Relaxed structures from a DFT study of an adlayer of N(CH3)2 on Ni-terminated δ-Ni2Si(100) (axes b < a < c)

They can include metastable forms and reference structures, such as a clean host or a free molecule. Learned potentials proposed many of the starting structures, and made any amorphous part.

A slab (C6H18N3Ni48Si24), relaxed in rev-vdW-DF2 with the first 32 atoms held:
99
Lattice="10.2355 0 0 -0.551 10.2207 0 0 0 25" pbc="T T F"
Ni 0.311 1.679 6
Ni 7.85 4.234 6
Ni 5.154 6.789 6
Ni 2.457 9.344 6
Ni 4.737 0.949 6.646
Ni 2.041 3.504 6.646
Ni 9.58 6.059 6.646
Ni 6.883 8.614 6.646
Si 9.008 0.055 6.872
Si 6.311 2.61 6.872
Si 3.615 5.165 6.872
Si 0.918 7.72 6.872
Si 2.542 1.332 7.232
Si -0.155 3.887 7.232
Si 7.384 6.443 7.232
Si 4.687 8.998 7.232
Ni 8.507 2.226 7.459
Ni 5.81 4.782 7.459
Ni 3.114 7.337 7.459
Ni 0.417 9.892 7.459
Ni 6.777 0.401 8.104
Ni 4.081 2.956 8.104
Ni 1.384 5.511 8.104
Ni 8.923 8.067 8.104
Ni 0.762 2.154 8.508
Ni 8.3 4.709 8.508
Ni 5.604 7.264 8.508
Ni 2.907 9.819 8.508
Ni 9.268 0.329 9.154
Ni 6.571 2.884 9.154
Ni 3.874 5.439 9.154
Ni 1.178 7.994 9.154
Si 7.134 8.872 9.187
Si 2.304 3.776 9.335
Si 4.98 1.23 9.358
Si 9.849 6.334 9.393
Si 8.739 2.467 9.79
Si 6.031 5.005 9.809
Si 3.302 7.58 9.8
Ni 4.911 9.245 9.848
Si 0.655 10.109 9.775
Ni 0.078 4.133 9.912
Ni 7.611 6.665 9.878
Ni 2.774 1.598 9.957
Ni 9.295 8.465 10.536
Ni 7.14 0.864 10.565
Ni 4.503 3.378 10.567
Ni 1.782 5.894 10.553
Ni 7.943 4.317 11.032
Ni 2.554 9.493 11.016
Ni 0.425 1.683 11.102
Ni 5.073 6.768 11.114
Ni 6.806 8.552 11.33
Ni 4.782 0.922 11.611
Ni 2.05 3.496 11.565
Ni 9.54 6.143 11.655
Si 9.061 0.065 11.805
Si 4.655 8.934 12.149
Ni 8.488 2.227 12.191
Si -0.152 3.895 12.214
Ni 5.82 4.675 12.234
Si 3.584 5.162 12.202
Si 7.311 6.434 12.194
Ni 2.87 7.405 12.179
Ni 0.458 9.695 12.211
Si 2.511 1.267 12.345
Si 6.267 2.436 12.402
Ni 6.991 0.081 12.953
Ni 4.056 2.957 12.98
Ni 1.403 5.41 12.983
Si 0.584 7.555 12.955
Ni 8.54 8.281 13.001
N 2.934 1.705 14.109
H 4.42 0.199 14.324
H 1.278 3.011 14.379
N 7.378 9.221 14.353
N 0.899 6.614 14.534
H 5.916 7.685 14.517
H 9.359 0.531 14.698
H 9.16 5.877 14.737
H 2.832 7.449 14.758
C 3.672 0.724 14.929
C 1.901 2.325 14.964
C 6.509 8.349 15.16
C 8.151 10.081 15.267
H 1.262 1.543 15.417
C -0.221 6.153 15.368
C 2.026 7.034 15.382
H 2.421 10.208 15.364
H 4.192 1.248 15.749
H 2.387 2.895 15.773
H 7.112 7.723 15.846
H 5.817 8.953 15.781
H 8.026 0.477 15.892
H 2.427 6.172 15.942
H 8.775 9.467 15.947
H 0.086 5.273 15.96
H 9.701 6.951 16.068
H 1.697 7.804 16.106

A slab (C8H24N4Ni48Si24), relaxed in rev-vdW-DF2 with the first 32 atoms held:
108
Lattice="10.2355 0 0 -0.551 10.2207 0 0 0 25" pbc="T T F"
Ni 0.311 1.679 6
Ni 7.85 4.234 6
Ni 5.154 6.789 6
Ni 2.457 9.344 6
Ni 4.737 0.949 6.646
Ni 2.041 3.504 6.646
Ni 9.58 6.059 6.646
Ni 6.883 8.614 6.646
Si 9.008 0.055 6.872
Si 6.311 2.61 6.872
Si 3.615 5.165 6.872
Si 0.918 7.72 6.872
Si 2.542 1.332 7.232
Si -0.155 3.887 7.232
Si 7.384 6.443 7.232
Si 4.687 8.998 7.232
Ni 8.507 2.226 7.459
Ni 5.81 4.782 7.459
Ni 3.114 7.337 7.459
Ni 0.417 9.892 7.459
Ni 6.777 0.401 8.104
Ni 4.081 2.956 8.104
Ni 1.384 5.511 8.104
Ni 8.923 8.067 8.104
Ni 0.762 2.154 8.508
Ni 8.3 4.709 8.508
Ni 5.604 7.264 8.508
Ni 2.907 9.819 8.508
Ni 9.268 0.329 9.154
Ni 6.571 2.884 9.154
Ni 3.874 5.439 9.154
Ni 1.178 7.994 9.154
Si 4.989 1.204 9.305
Si 2.282 3.768 9.304
Si 9.831 6.314 9.305
Si 7.124 8.879 9.305
Si 6.07 5.056 9.722
Si 0.677 10.166 9.722
Si 8.749 2.482 9.767
Si 3.356 7.593 9.767
Ni 2.793 1.598 9.923
Ni 7.636 6.708 9.923
Ni 0.069 4.124 9.976
Ni 4.912 9.234 9.976
Ni 7.183 0.829 10.507
Ni 1.79 5.939 10.506
Ni 4.544 3.445 10.556
Ni 9.385 8.556 10.556
Ni 0.391 1.627 11.11
Ni 7.795 4.311 11.109
Ni 5.234 6.738 11.109
Ni 2.403 9.422 11.108
Ni 4.717 0.932 11.543
Ni 2.025 3.482 11.542
Ni 9.558 6.042 11.542
Ni 6.867 8.592 11.542
Si 8.978 0.017 11.959
Si 6.275 2.578 11.958
Si 3.584 5.127 11.955
Si 0.882 7.688 11.954
Ni 8.483 2.201 12.145
Ni 3.09 7.312 12.145
Si 2.535 1.325 12.262
Si 7.377 6.436 12.263
Si -0.195 3.844 12.358
Si 4.648 8.955 12.359
Ni 5.78 4.75 12.685
Ni 0.39 9.859 12.684
Ni 6.791 0.416 12.892
Ni 4.103 2.982 12.947
Ni 1.397 5.526 12.892
Ni 8.946 8.092 12.947
N 0.288 4.355 14.098
N 5.133 9.466 14.099
H 4.112 0.656 14.382
H 1.79 2.871 14.384
N 5.031 3.964 14.378
H 8.952 5.765 14.381
H 6.634 7.982 14.385
N -0.355 9.069 14.377
H 8.942 0.344 14.664
H 6.594 2.545 14.663
H 3.531 5.452 14.655
H 1.2 7.638 14.654
C 0.981 3.36 14.94
C 9.488 4.986 14.938
C 5.828 8.475 14.942
C 4.1 10.101 14.94
C 5.972 3.246 15.242
C 4.263 4.871 15.237
C 0.586 8.343 15.236
C 9.12 9.976 15.242
H 0.266 2.595 15.291
H 8.766 4.226 15.288
H 5.114 7.711 15.299
H 3.381 9.343 15.297
H 5.132 0.344 15.818
H 0.118 0.453 15.765
H 1.411 3.866 15.821
H 6.639 3.959 15.765
H -0.271 5.446 15.819
H 4.94 5.576 15.758
H 6.262 8.984 15.818
H 1.26 9.05 15.757
H 5.425 2.675 16.017
H 3.721 4.298 16.014
H 0.038 7.775 16.013
H 8.575 9.403 16.017

A slab (C8H24N4Ni48Si24), relaxed in rev-vdW-DF2 with the first 32 atoms held:
108
Lattice="10.2355 0 0 -0.551 10.2207 0 0 0 25" pbc="T T F"
Ni 0.311 1.679 6
Ni 7.85 4.234 6
Ni 5.154 6.789 6
Ni 2.457 9.344 6
Ni 4.737 0.949 6.646
Ni 2.041 3.504 6.646
Ni 9.58 6.059 6.646
Ni 6.883 8.614 6.646
Si 9.008 0.055 6.872
Si 6.311 2.61 6.872
Si 3.615 5.165 6.872
Si 0.918 7.72 6.872
Si 2.542 1.332 7.232
Si -0.155 3.887 7.232
Si 7.384 6.443 7.232
Si 4.687 8.998 7.232
Ni 8.507 2.226 7.459
Ni 5.81 4.782 7.459
Ni 3.114 7.337 7.459
Ni 0.417 9.892 7.459
Ni 6.777 0.401 8.104
Ni 4.081 2.956 8.104
Ni 1.384 5.511 8.104
Ni 8.923 8.067 8.104
Ni 0.762 2.154 8.508
Ni 8.3 4.709 8.508
Ni 5.604 7.264 8.508
Ni 2.907 9.819 8.508
Ni 9.268 0.329 9.154
Ni 6.571 2.884 9.154
Ni 3.874 5.439 9.154
Ni 1.178 7.994 9.154
Si 7.14 8.865 9.192
Si 4.981 1.223 9.327
Si 2.29 3.782 9.332
Si 9.842 6.334 9.387
Si 8.758 2.472 9.773
Si 6.043 5.037 9.752
Si 3.306 7.589 9.803
Ni 4.916 9.248 9.841
Si 0.672 10.12 9.772
Ni 2.801 1.623 9.942
Ni 0.068 4.134 9.936
Ni 7.618 6.664 9.896
Ni 7.186 0.812 10.542
Ni 1.744 5.92 10.547
Ni 9.317 8.464 10.543
Ni 4.546 3.473 10.637
Ni 2.585 9.529 11.012
Ni 0.467 1.684 11.103
Ni 7.836 4.296 11.059
Ni 5.075 6.715 11.12
Ni 6.789 8.521 11.333
Ni 4.811 0.962 11.594
Ni 2.084 3.494 11.577
Ni 9.518 6.111 11.648
Si 9.104 0.057 11.8
Si 6.333 2.569 11.941
Si 3.538 5.202 12.063
Si 4.652 8.941 12.144
Ni 8.528 2.209 12.156
Si -0.139 3.89 12.239
Si 7.295 6.412 12.224
Ni 2.854 7.436 12.175
Ni 0.504 9.701 12.206
Si 2.577 1.311 12.35
Ni 5.784 4.732 12.611
Ni 7.016 0.053 12.922
Si 0.55 7.55 12.918
Ni 1.407 5.428 12.987
Ni 8.534 8.286 12.987
Ni 4.15 3.039 13.131
N 2.976 1.714 14.129
H 4.534 0.284 14.339
N 7.376 9.216 14.345
H 1.313 3.006 14.407
N 5.326 4.073 14.393
N 0.822 6.644 14.528
H 5.915 7.685 14.49
H 6.884 2.633 14.554
H 9.338 0.541 14.696
H 3.889 5.583 14.739
H 9.119 5.801 14.655
H 2.688 7.591 14.847
C 3.723 0.728 14.931
C 1.915 2.288 14.977
C 6.497 8.348 15.142
C 6.332 3.353 15.175
C 4.621 4.985 15.293
C -0.317 6.151 15.319
H 2.496 10.148 15.28
C 8.127 10.09 15.262
H 1.261 1.485 15.365
C 1.843 7.194 15.43
H 7.062 4.063 15.613
H 4.161 1.227 15.812
H 2.371 2.813 15.835
H 5.334 5.666 15.798
H 7.092 7.723 15.839
H 5.794 8.95 15.754
H 7.99 0.484 15.877
H 5.857 2.805 16.014
H 0.008 5.315 15.964
H 9.52 6.956 15.966
H 1.414 8.014 16.039
H 8.748 9.488 15.957
H 4.086 4.42 16.085
H 2.215 6.415 16.117

A slab (C8H24N4Ni48Si24), relaxed in rev-vdW-DF2 with the first 32 atoms held:
108
Lattice="10.2355 0 0 -0.551 10.2207 0 0 0 25" pbc="T T F"
Ni 0.311 1.679 6
Ni 7.85 4.234 6
Ni 5.154 6.789 6
Ni 2.457 9.344 6
Ni 4.737 0.949 6.646
Ni 2.041 3.504 6.646
Ni 9.58 6.059 6.646
Ni 6.883 8.614 6.646
Si 9.008 0.055 6.872
Si 6.311 2.61 6.872
Si 3.615 5.165 6.872
Si 0.918 7.72 6.872
Si 2.542 1.332 7.232
Si -0.155 3.887 7.232
Si 7.384 6.443 7.232
Si 4.687 8.998 7.232
Ni 8.507 2.226 7.459
Ni 5.81 4.782 7.459
Ni 3.114 7.337 7.459
Ni 0.417 9.892 7.459
Ni 6.777 0.401 8.104
Ni 4.081 2.956 8.104
Ni 1.384 5.511 8.104
Ni 8.923 8.067 8.104
Ni 0.762 2.154 8.508
Ni 8.3 4.709 8.508
Ni 5.604 7.264 8.508
Ni 2.907 9.819 8.508
Ni 9.268 0.329 9.154
Ni 6.571 2.884 9.154
Ni 3.874 5.439 9.154
Ni 1.178 7.994 9.154
Si 4.989 1.211 9.314
Si 2.289 3.77 9.314
Si 9.835 6.312 9.284
Si 7.122 8.883 9.284
Si 0.671 10.16 9.72
Si 8.751 2.474 9.768
Si 6.048 5.033 9.795
Si 3.347 7.594 9.768
Ni 2.781 1.585 9.912
Ni 7.634 6.706 9.884
Ni 0.078 4.127 9.954
Ni 4.914 9.243 9.954
Ni 7.169 0.841 10.519
Ni 1.803 5.926 10.519
Ni 4.487 3.386 10.568
Ni 9.386 8.555 10.555
Ni 0.377 1.62 11.114
Ni 7.914 4.298 11.076
Ni 5.214 6.856 11.076
Ni 2.394 9.407 11.114
Ni 9.582 6.07 11.517
Ni 6.894 8.618 11.517
Ni 4.708 0.912 11.551
Ni 2.006 3.473 11.551
Si 8.989 0.022 11.975
Si 6.254 2.544 12.05
Si 0.886 7.699 11.977
Si 3.552 5.104 12.051
Si 2.536 1.326 12.236
Ni 8.466 2.189 12.163
Ni 5.805 4.776 12.233
Si 7.41 6.469 12.202
Ni 3.079 7.293 12.163
Si 10.025 3.849 12.329
Si 4.652 8.94 12.328
Ni 0.397 9.871 12.721
Ni 6.782 0.39 12.914
Ni 1.373 5.516 12.914
Ni 8.956 8.102 12.948
Ni 4.12 2.997 13.025
N 0.21 4.337 14.084
N 5.116 9.386 14.084
H 4.026 0.494 14.38
H 1.622 2.766 14.38
H 8.949 5.827 14.36
H 6.681 7.968 14.359
N -0.372 9.061 14.403
H 8.911 0.325 14.682
N 4.557 3.456 14.749
H 1.191 7.641 14.685
H 6.194 2.127 14.915
C 0.819 3.282 14.919
H 3.141 5.016 14.921
C 9.401 4.985 14.9
C 5.818 8.375 14.899
C 4.031 9.939 14.919
H 0.049 2.548 15.215
H 8.61 4.258 15.163
H 5.131 7.548 15.161
H 3.337 9.132 15.213
C 0.557 8.328 15.268
C 9.08 9.949 15.266
C 5.681 2.918 15.485
C 3.959 4.546 15.488
H 6.422 3.711 15.721
H 4.71 5.329 15.727
H 5.011 0.161 15.832
H 0.061 0.42 15.818
H 1.241 3.734 15.831
H 9.853 5.364 15.832
H 6.172 8.845 15.832
H 1.21 9.032 15.819
H -0.002 7.738 16.02
H 8.519 9.36 16.017
H 5.345 2.495 16.455
H 3.555 4.183 16.457

A slab (C10H30N5Ni48Si24), relaxed in rev-vdW-DF2 with the first 32 atoms held:
117
Lattice="10.2355 0 0 -0.551 10.2207 0 0 0 25" pbc="T T F"
Ni 0.311 1.679 6
Ni 7.85 4.234 6
Ni 5.154 6.789 6
Ni 2.457 9.344 6
Ni 4.737 0.949 6.646
Ni 2.041 3.504 6.646
Ni 9.58 6.059 6.646
Ni 6.883 8.614 6.646
Si 9.008 0.055 6.872
Si 6.311 2.61 6.872
Si 3.615 5.165 6.872
Si 0.918 7.72 6.872
Si 2.542 1.332 7.232
Si -0.155 3.887 7.232
Si 7.384 6.443 7.232
Si 4.687 8.998 7.232
Ni 8.507 2.226 7.459
Ni 5.81 4.782 7.459
Ni 3.114 7.337 7.459
Ni 0.417 9.892 7.459
Ni 6.777 0.401 8.104
Ni 4.081 2.956 8.104
Ni 1.384 5.511 8.104
Ni 8.923 8.067 8.104
Ni 0.762 2.154 8.508
Ni 8.3 4.709 8.508
Ni 5.604 7.264 8.508
Ni 2.907 9.819 8.508
Ni 9.268 0.329 9.154
Ni 6.571 2.884 9.154
Ni 3.874 5.439 9.154
Ni 1.178 7.994 9.154
Si 4.98 1.225 9.304
Si 7.146 8.871 9.304
Si 2.308 3.772 9.361
Si 9.833 6.34 9.361
Si 8.75 2.483 9.768
Si 6.04 5.03 9.782
Si 3.335 7.57 9.781
Si 0.653 10.135 9.782
Ni 2.782 1.591 9.944
Ni 0.092 4.148 9.898
Ni 7.629 6.696 9.944
Ni 4.925 9.248 9.864
Ni 7.183 0.83 10.507
Ni 4.511 3.434 10.621
Ni 1.764 5.912 10.606
Ni 9.376 8.522 10.621
Ni 0.392 1.733 11.018
Ni 7.9 4.318 11.017
Ni 5.22 6.846 11.006
Ni 2.51 9.413 11.006
Ni 4.717 0.937 11.54
Ni 6.873 8.594 11.54
Ni 2.055 3.487 11.63
Ni 9.562 6.072 11.63
Si 8.967 0.031 12.043
Si 6.29 2.568 12.043
Ni 8.514 2.233 12.164
Si -0.131 3.912 12.204
Si 3.545 5.116 12.183
Ni 3.112 7.335 12.153
Si 0.873 7.648 12.183
Si 4.697 9.007 12.178
Si 2.608 1.383 12.325
Ni 5.772 4.768 12.288
Si 7.431 6.511 12.325
Ni 0.406 9.853 12.288
Ni 6.778 0.402 12.835
Ni 4.2 2.936 13.092
Ni 1.394 5.522 13.107
Ni 8.897 8.184 13.092
N 1.864 0.606 13.812
N 6.695 5.727 13.812
H 0.291 2.007 14.071
H 8.179 4.231 14.071
H 5.224 7.232 14.089
H 2.895 9.438 14.089
H 5.736 0.882 14.619
H 6.767 9.61 14.619
C 0.987 1.411 14.674
C 7.547 4.894 14.674
C 5.833 6.538 14.682
C 2.17 10.009 14.682
N 4.55 2.599 14.859
N 8.543 8.514 14.859
N 1.455 5.586 14.958
H 2.901 7.112 15.001
H 5.16 5.876 15.246
H 1.545 9.303 15.247
H 0.402 0.737 15.32
H 1.594 2.081 15.306
H 0.028 4.079 15.307
H 6.905 4.274 15.32
H 8.183 5.536 15.306
H 3.259 0.443 15.387
C 5.527 1.671 15.373
H 6.458 7.11 15.388
C 7.564 9.439 15.374
H 3.265 4.112 15.488
H -0.112 7.311 15.486
H 8.554 0.203 15.64
H 6.488 2.162 15.633
C 2.315 6.492 15.692
C 4.009 3.428 15.909
C 0.678 4.765 15.862
C 9.4 8.017 15.909
H 5.165 1.165 16.293
H 7.075 9.048 16.292
H 4.795 4.018 16.429
H 3.017 5.949 16.359
H 1.734 7.163 16.36
H -0.288 8.834 16.429
H 1.33 4.164 16.532
H 0.044 5.382 16.533
H 3.526 2.808 16.696
H 8.806 7.5 16.695

A slab (C10H30N5Ni48Si24), relaxed in rev-vdW-DF2 with the first 32 atoms held:
117
Lattice="10.2355 0 0 -0.551 10.2207 0 0 0 25" pbc="T T F"
Ni 0.311 1.679 6
Ni 7.85 4.234 6
Ni 5.154 6.789 6
Ni 2.457 9.344 6
Ni 4.737 0.949 6.646
Ni 2.041 3.504 6.646
Ni 9.58 6.059 6.646
Ni 6.883 8.614 6.646
Si 9.008 0.055 6.872
Si 6.311 2.61 6.872
Si 3.615 5.165 6.872
Si 0.918 7.72 6.872
Si 2.542 1.332 7.232
Si -0.155 3.887 7.232
Si 7.384 6.443 7.232
Si 4.687 8.998 7.232
Ni 8.507 2.226 7.459
Ni 5.81 4.782 7.459
Ni 3.114 7.337 7.459
Ni 0.417 9.892 7.459
Ni 6.777 0.401 8.104
Ni 4.081 2.956 8.104
Ni 1.384 5.511 8.104
Ni 8.923 8.067 8.104
Ni 0.762 2.154 8.508
Ni 8.3 4.709 8.508
Ni 5.604 7.264 8.508
Ni 2.907 9.819 8.508
Ni 9.268 0.329 9.154
Ni 6.571 2.884 9.154
Ni 3.874 5.439 9.154
Ni 1.178 7.994 9.154
Si 2.309 3.765 9.342
Si 7.145 8.886 9.322
Si 4.989 1.24 9.399
Si 9.827 6.336 9.364
Si 8.716 2.475 9.773
Si 6.051 5.006 9.788
Si 3.342 7.576 9.773
Si 0.655 10.124 9.783
Ni 0.086 4.134 9.884
Ni 7.619 6.709 9.941
Ni 4.925 9.255 9.89
Ni 2.772 1.583 9.967
Ni 7.165 0.802 10.55
Ni 4.496 3.43 10.544
Ni 1.754 5.91 10.587
Ni 9.367 8.512 10.624
Ni 0.328 1.69 11.031
Ni 7.928 4.348 10.995
Ni 5.231 6.798 11.012
Ni 2.562 9.454 10.999
Ni 1.968 3.46 11.581
Ni 9.543 6.06 11.632
Ni 6.872 8.61 11.564
Ni 4.789 0.97 11.666
Si 8.98 0.031 12.075
Ni 8.406 2.251 12.119
Si 3.578 5.133 12.082
Ni 3.1 7.343 12.116
Si -0.196 3.878 12.185
Si 0.863 7.599 12.186
Si 4.716 8.99 12.205
Ni 5.827 4.651 12.295
Si 7.399 6.536 12.313
Ni 0.434 9.813 12.253
Si 2.586 1.322 12.354
Ni 4.014 3.005 12.849
Si 6.239 2.466 12.857
Ni 6.848 0.278 13.018
Ni 1.407 5.442 13.047
Ni 8.924 8.158 13.127
N 1.881 0.467 13.841
N 6.669 5.746 13.787
H 4.96 6.992 13.975
H 0.37 1.908 14.117
H 3.032 9.445 14.118
H 8.296 4.448 14.159
N 6.499 1.67 14.53
C 5.661 6.432 14.605
C 0.924 1.165 14.704
H 8.536 2.182 14.729
C 7.603 5.095 14.707
C 2.132 9.766 14.659
H 4.421 1.445 14.77
N 1.492 5.293 14.883
H 1.543 8.873 14.903
N 8.818 8.198 14.965
H 0.21 0.439 15.125
H -0.002 3.831 15.122
H 3.003 6.739 15.099
H 7.031 9.311 15.094
H 5.102 5.668 15.166
H 8.177 5.858 15.256
H 0.293 7.041 15.318
H 6.14 7.118 15.316
C 5.325 1.507 15.392
C 7.674 1.939 15.366
H 7.021 4.497 15.423
H 1.457 1.673 15.527
H 2.982 0.038 15.6
C 0.726 4.397 15.713
C 2.484 5.971 15.685
C 7.811 8.876 15.741
C 9.806 7.657 15.866
H 5.405 0.588 16.002
H 7.92 1.063 15.977
H 5.223 2.372 16.077
H 7.484 2.774 16.06
H 3.238 5.256 16.083
H 1.385 3.679 16.247
H 0.104 8.464 16.416
H 8.273 9.675 16.359
H 0.176 4.955 16.502
H 7.332 8.189 16.474
H 2.023 6.456 16.574
H 9.329 7.032 16.653

A slab (C10H30N5Ni48Si24), relaxed in rev-vdW-DF2 with the first 32 atoms held:
117
Lattice="10.2355 0 0 -0.551 10.2207 0 0 0 25" pbc="T T F"
Ni 0.311 1.679 6
Ni 7.85 4.234 6
Ni 5.154 6.789 6
Ni 2.457 9.344 6
Ni 4.737 0.949 6.646
Ni 2.041 3.504 6.646
Ni 9.58 6.059 6.646
Ni 6.883 8.614 6.646
Si 9.008 0.055 6.872
Si 6.311 2.61 6.872
Si 3.615 5.165 6.872
Si 0.918 7.72 6.872
Si 2.542 1.332 7.232
Si -0.155 3.887 7.232
Si 7.384 6.443 7.232
Si 4.687 8.998 7.232
Ni 8.507 2.226 7.459
Ni 5.81 4.782 7.459
Ni 3.114 7.337 7.459
Ni 0.417 9.892 7.459
Ni 6.777 0.401 8.104
Ni 4.081 2.956 8.104
Ni 1.384 5.511 8.104
Ni 8.923 8.067 8.104
Ni 0.762 2.154 8.508
Ni 8.3 4.709 8.508
Ni 5.604 7.264 8.508
Ni 2.907 9.819 8.508
Ni 9.268 0.329 9.154
Ni 6.571 2.884 9.154
Ni 3.874 5.439 9.154
Ni 1.178 7.994 9.154
Si 2.308 3.765 9.342
Si 7.145 8.886 9.321
Si 4.989 1.24 9.398
Si 9.827 6.336 9.364
Si 8.716 2.475 9.774
Si 6.051 5.006 9.788
Si 3.342 7.576 9.772
Si 0.655 10.124 9.782
Ni 0.086 4.134 9.885
Ni 7.619 6.709 9.941
Ni 4.925 9.256 9.889
Ni 2.772 1.583 9.967
Ni 7.165 0.803 10.55
Ni 4.497 3.43 10.544
Ni 1.754 5.91 10.586
Ni 9.367 8.512 10.623
Ni 0.328 1.691 11.03
Ni 7.927 4.348 10.996
Ni 5.232 6.799 11.011
Ni 2.563 9.454 10.999
Ni 1.967 3.46 11.582
Ni 9.542 6.06 11.633
Ni 6.873 8.611 11.564
Ni 4.791 0.971 11.664
Si 8.981 0.031 12.075
Ni 8.407 2.251 12.119
Si 3.576 5.132 12.083
Ni 3.1 7.342 12.117
Si -0.197 3.879 12.186
Si 0.863 7.6 12.182
Si 4.716 8.991 12.204
Ni 5.824 4.652 12.295
Si 7.398 6.537 12.314
Ni 0.435 9.814 12.251
Si 2.588 1.322 12.354
Ni 4.015 3.005 12.848
Si 6.241 2.468 12.856
Ni 6.848 0.279 13.018
Ni 1.406 5.443 13.048
Ni 8.926 8.157 13.125
N 1.887 0.462 13.84
N 6.66 5.751 13.787
H 4.947 6.992 13.968
H 0.376 1.901 14.12
H 3.039 9.441 14.112
H 8.281 4.449 14.165
N 6.499 1.672 14.53
C 5.653 6.443 14.601
C 0.932 1.16 14.705
H 8.541 2.16 14.731
C 7.592 5.102 14.71
C 2.141 9.761 14.655
H 4.421 1.451 14.765
N 1.484 5.287 14.883
H 1.554 8.867 14.9
N 8.823 8.199 14.963
H 0.22 0.433 15.129
H -0.017 3.83 15.11
H 2.998 6.727 15.113
H 7.04 9.317 15.091
H 5.098 5.685 15.173
H 8.169 5.865 15.255
H 0.294 7.036 15.313
H 6.133 7.14 15.302
C 5.324 1.513 15.389
C 7.673 1.938 15.366
H 7.008 4.509 15.429
H 1.466 1.668 15.526
H 2.992 0.032 15.596
C 0.71 4.391 15.707
C 2.477 5.955 15.692
C 7.819 8.881 15.738
C 9.812 7.656 15.861
H 5.402 0.595 16.001
H 7.904 1.068 15.992
H 7.49 2.785 16.048
H 5.222 2.38 16.071
H 3.228 5.234 16.082
H 1.363 3.668 16.241
H 0.115 8.462 16.408
H 8.283 9.681 16.354
H 0.158 4.948 16.495
H 7.339 8.197 16.473
H 2.017 6.433 16.584
H 9.334 7.035 16.651

A slab (C10H30N5Ni48Si24), relaxed in rev-vdW-DF2 with the first 32 atoms held:
117
Lattice="10.2355 0 0 -0.551 10.2207 0 0 0 25" pbc="T T F"
Ni 0.311 1.679 6
Ni 7.85 4.234 6
Ni 5.154 6.789 6
Ni 2.457 9.344 6
Ni 4.737 0.949 6.646
Ni 2.041 3.504 6.646
Ni 9.58 6.059 6.646
Ni 6.883 8.614 6.646
Si 9.008 0.055 6.872
Si 6.311 2.61 6.872
Si 3.615 5.165 6.872
Si 0.918 7.72 6.872
Si 2.542 1.332 7.232
Si -0.155 3.887 7.232
Si 7.384 6.443 7.232
Si 4.687 8.998 7.232
Ni 8.507 2.226 7.459
Ni 5.81 4.782 7.459
Ni 3.114 7.337 7.459
Ni 0.417 9.892 7.459
Ni 6.777 0.401 8.104
Ni 4.081 2.956 8.104
Ni 1.384 5.511 8.104
Ni 8.923 8.067 8.104
Ni 0.762 2.154 8.508
Ni 8.3 4.709 8.508
Ni 5.604 7.264 8.508
Ni 2.907 9.819 8.508
Ni 9.268 0.329 9.154
Ni 6.571 2.884 9.154
Ni 3.874 5.439 9.154
Ni 1.178 7.994 9.154
Si 4.986 1.216 9.319
Si 2.286 3.76 9.312
Si 7.139 8.892 9.301
Si 9.844 6.319 9.354
Si 3.359 7.611 9.728
Si 8.742 2.472 9.78
Si 6.054 5.036 9.769
Si 0.646 10.136 9.773
Ni 7.629 6.699 9.885
Ni 4.936 9.256 9.903
Ni 2.772 1.573 9.959
Ni 0.09 4.143 9.956
Ni 4.508 3.375 10.517
Ni 7.19 0.856 10.606
Ni 1.842 6.014 10.572
Ni 9.308 8.459 10.577
Ni 0.368 1.787 11.044
Ni 7.937 4.322 10.986
Ni 5.111 6.836 11.059
Ni 2.498 9.292 11.099
Ni 4.674 0.904 11.539
Ni 6.863 8.576 11.524
Ni 2.055 3.521 11.572
Ni 9.619 6.022 11.629
Si 3.629 5.14 11.926
Si 6.241 2.523 12.104
Si 0.871 7.703 12.059
Ni 0.361 9.898 12.135
Si 8.357 10.207 12.092
Ni 8.445 2.222 12.224
Ni 5.827 4.748 12.17
Si 7.387 6.437 12.184
Si 4.678 8.967 12.199
Si 2.43 1.38 12.366
Si -0.032 3.925 12.383
Ni 3.129 7.343 12.64
Ni 4.134 2.919 12.891
Ni 6.696 0.362 13.037
Ni 1.559 5.569 13.006
Ni 8.864 8.064 13.049
N 9.294 3.155 13.797
H 8.087 4.873 14.006
N 3.016 1.737 14.114
H 0.379 1.544 14.169
H 3.233 9.968 14.191
N 2.621 6.51 14.378
H 4.311 5.218 14.53
H 2.038 3.564 14.633
C 8.532 4.092 14.628
C 9.818 2.101 14.674
H 1.071 7.893 14.761
N 6.545 0.27 14.861
C 3.357 0.51 14.852
H 9.008 1.397 14.91
N 8.818 8.09 14.892
H 6.088 8.395 14.915
H -0.236 9.819 15.032
C 2.567 2.725 15.11
C 3.712 5.907 15.146
H 6.138 2.305 15.21
H 7.728 3.57 15.163
H 2.438 0.106 15.312
H 7.55 6.443 15.255
C 1.854 7.35 15.298
H 9.21 4.557 15.362
H 4.387 6.693 15.538
H -0.044 2.54 15.614
H 3.446 3.118 15.647
C 5.81 9.241 15.555
H 4.069 0.734 15.654
C 9.398 9.161 15.669
C 6.43 1.395 15.759
C 8.259 7.097 15.778
H 2.515 8.074 15.816
H 1.916 2.246 15.861
H 4.752 9.105 15.878
H 3.31 5.352 16.015
H 1.374 6.727 16.08
H 9.06 6.468 16.221
H 8.611 9.77 16.164
H 7.385 1.598 16.289
H -0.191 8.769 16.483
H 6.418 9.204 16.481
H 5.683 1.213 16.558
H 7.731 7.566 16.631
